Relaxed structures from a DFT study of Al on Si's site next to a vacancy of C in SiC (P63mc); 4H polytype, on the hexagonal site of C and the quasi-cubic site of Si

They can include metastable forms, forms that only their symmetry keeps from distorting, and reference structures, such as a clean host or a free molecule. Many lattices were held, and may come from another functional. Learned potentials proposed many of the starting structures, and made any amorphous part.

A supercell with the defect (1 Al, 79 C and 79 Si atoms, net moment 1 μB), relaxed in HSE06:
159
Lattice="-6.1558 10.6622 0 7.6948 -2.6655 -10.0772 -12.3116 -5.3311 0" pbc="T T T"
Si -6.155 0.003 -10.076
Si -3.077 -0.015 -10.073
Si 0 0.005 -10.073
Si -7.669 2.66 -10.075
Si 1.513 2.662 -10.073
Si -4.578 2.632 -10.012
Si -1.58 2.634 -10.015
C -6.158 -5.333 -8.19
C -3.078 -5.333 -8.19
C -7.698 -2.666 -8.19
C -4.618 -2.665 -8.191
C -1.537 -2.668 -8.19
C 1.542 -2.673 -8.193
C 4.616 -2.674 -8.193
C -9.232 0 -8.187
C -6.155 0.002 -8.189
C -3.075 0 -8.186
C -0.001 -0.001 -8.186
C 3.076 -0.002 -8.191
C -10.77 2.664 -8.19
C -7.689 2.666 -8.188
C 1.533 2.666 -8.186
C -6.151 5.328 -8.188
C -0.002 5.328 -8.186
C -4.615 2.659 -8.147
C -1.54 2.66 -8.149
C -3.077 5.302 -8.122
Si -4.618 -6.222 -7.564
Si -6.159 -3.556 -7.564
Si -3.078 -3.555 -7.564
Si 0.004 -3.559 -7.56
Si -7.696 -0.89 -7.559
Si -4.618 -0.887 -7.562
Si -1.538 -0.893 -7.556
Si 1.541 -0.898 -7.56
Si 4.614 -0.897 -7.565
Si -9.233 1.777 -7.56
Si 3.075 1.774 -7.561
Si -7.691 4.444 -7.561
Si 1.536 4.445 -7.557
Si -3.077 7.086 -7.561
Si -0.001 7.105 -7.56
Si -6.163 1.773 -7.546
Si -3.079 1.769 -7.529
Si 0.006 1.77 -7.544
Si -4.612 4.446 -7.533
Si -1.543 4.447 -7.533
C -7.697 -6.221 -5.669
C -9.237 -3.556 -5.667
C -6.157 -3.552 -5.671
C -3.079 -3.551 -5.67
C -10.772 -0.889 -5.661
C -7.695 -0.889 -5.665
C -4.618 -0.877 -5.675
C -1.539 -0.888 -5.662
C 1.539 -0.891 -5.663
C -12.312 1.776 -5.662
C -9.235 1.777 -5.664
C -6.162 1.779 -5.656
C 0.001 1.773 -5.653
C -10.774 4.441 -5.668
C -7.696 4.443 -5.665
C -6.154 7.106 -5.665
C -3.077 7.109 -5.658
C -3.079 1.779 -5.646
C -4.627 4.44 -5.64
C -1.532 4.438 -5.641
Si -6.155 -5.329 -5.055
Si -4.617 -2.652 -5.062
Si -9.236 5.335 -5.054
Si -10.771 -2.665 -5.037
Si -7.698 -2.667 -5.047
Si -1.535 -2.667 -5.045
Si -12.309 0 -5.033
Si -9.232 0 -5.04
Si -6.158 0.004 -5.042
Si -3.077 0.003 -5.037
Si 0.002 -0.003 -5.035
Si 3.08 0 -5.041
Si -10.773 2.665 -5.044
Si -7.699 2.67 -5.038
Si -4.622 2.667 -5.028
Si -1.536 2.666 -5.027
Si -6.16 5.333 -5.031
Si -3.078 5.332 -5.035
Si -4.614 7.995 -5.039
Si -1.538 7.997 -5.041
C -7.698 -2.668 -3.162
C -4.616 -2.621 -3.184
C -6.159 0.011 -3.158
C -3.075 0.009 -3.156
C -10.772 2.667 -3.151
C -12.312 5.331 -3.161
C -9.232 5.333 -3.163
C -7.69 7.995 -3.16
C -9.226 -5.329 -3.147
C -10.772 -2.666 -3.148
C -12.309 0.002 -3.143
C -9.233 0 -3.149
C 0.003 -0.002 -3.146
C -13.844 2.669 -3.148
C -7.701 2.673 -3.147
C -4.621 2.668 -3.141
C -1.538 2.666 -3.141
C -6.165 5.336 -3.139
C -3.079 5.334 -3.143
C -4.614 7.997 -3.148
Si -10.769 6.263 -2.608
Si -10.766 -4.443 -2.52
Si -7.681 -4.439 -2.522
Si -12.31 -1.777 -2.517
Si -9.232 -1.779 -2.52
Si -6.169 -1.763 -2.531
Si -3.062 -1.764 -2.529
Si -13.849 0.891 -2.519
Si -10.77 0.889 -2.519
Si -7.695 0.894 -2.522
Si -4.616 0.888 -2.52
Si -1.536 0.89 -2.517
Si -15.385 3.555 -2.521
Si -12.304 3.56 -2.525
Si -9.24 3.562 -2.527
Si -6.159 3.558 -2.517
Si -3.078 3.556 -2.516
Si -7.707 6.226 -2.52
Si -4.62 6.222 -2.518
Si -6.153 8.882 -2.519
C -6.22 -1.761 -0.668
C -9.167 8.9 -0.667
C -10.751 -4.445 -0.623
C -12.314 -1.778 -0.622
C -9.243 -1.785 -0.623
C -13.851 0.895 -0.622
C -10.772 0.883 -0.622
C -7.702 0.899 -0.625
C -4.614 0.885 -0.625
C -1.528 0.891 -0.622
C -15.378 3.554 -0.624
C -12.288 3.559 -0.627
C -9.257 3.562 -0.629
C -6.163 3.557 -0.621
C -3.08 3.555 -0.621
C -13.786 6.219 -0.621
C -7.756 6.222 -0.618
C -4.634 6.221 -0.62
C -6.139 8.878 -0.621
Si -10.776 -2.668 -0.002
Si -7.691 -2.658 -0.005
Si -12.314 -0.004 -0.002
Si -9.233 -0.007 -0.003
Si -6.155 -0.01 -0.009
Si -3.072 -0.015 -0.011
Si -16.923 2.666 0
Si -4.62 2.661 -0.003
Si -1.541 2.664 -0.003
Si -18.459 5.326 -0.004
Si -3.088 5.331 -0.002
Al -10.772 7.988 -0.019
Si -7.696 8.007 -0.004
